Relaxed crystal structures

KGdIrH6 (F-43m), relaxed in r2SCAN:
{"group": "F-43m", "cell": {"a": 7.422}, "sites": [["K", "4a", 0, 0, 0], ["Gd", "4b", 0.5, 0.5, 0.5], ["Ir", "4c", 0.25, 0.25, 0.25], ["H", "24g", 0.0211, 0.25, 0.25]]}

GdMn2H6 (F-43m), relaxed in r2SCAN:
{"group": "F-43m", "cell": {"a": 6.698}, "sites": [["Mn", "4a", 0, 0, 0], ["Gd", "4b", 0.5, 0.5, 0.5], ["Mn", "4c", 0.25, 0.25, 0.25], ["H", "24g", 0.007, 0.25, 0.25]]}

GdOsH6 (P2/c), relaxed in r2SCAN:
{"group": "P2/c", "cell": {"a": 4.441, "b": 6.183, "c": 5.03, "beta": 100.08}, "sites": [["Gd", "2e", 0, 0.2462, 0.25], ["Os", "2f", 0.5, 0.8019, 0.25], ["H", "4g", 0.1845, 0.0501, 0.6387], ["H", "4g", 0.2287, 0.3928, 0.6637], ["H", "4g", 0.4441, 0.2951, 0.0423]]}

GdFeH6 (R-3m), relaxed in r2SCAN:
{"group": "R-3m", "cell": {"a": 4.439, "c": 10.875}, "sites": [["Gd", "3a", 0, 0, 0], ["Fe", "3b", 0, 0, 0.5], ["H", "18h", 0.827, 0.173, 0.5736]]}

LiGdCoH6 (F-43m), relaxed in r2SCAN:
{"group": "F-43m", "cell": {"a": 6.693}, "sites": [["Li", "4a", 0, 0, 0], ["Gd", "4b", 0.5, 0.5, 0.5], ["Co", "4c", 0.25, 0.25, 0.25], ["H", "24g", 0.0141, 0.25, 0.25]]}

GdMnOsH6 (F-43m), relaxed in r2SCAN:
{"group": "F-43m", "cell": {"a": 6.931}, "sites": [["Mn", "4a", 0, 0, 0], ["Gd", "4b", 0.5, 0.5, 0.5], ["Os", "4c", 0.25, 0.25, 0.25], ["H", "24g", 0.0025, 0.25, 0.25]]}

GdMgFeH6 (F-43m), relaxed in r2SCAN:
{"group": "F-43m", "cell": {"a": 6.72}, "sites": [["Mg", "4a", 0, 0, 0], ["Gd", "4b", 0.5, 0.5, 0.5], ["Fe", "4c", 0.25, 0.25, 0.25], ["H", "24g", 0.009, 0.25, 0.25]]}
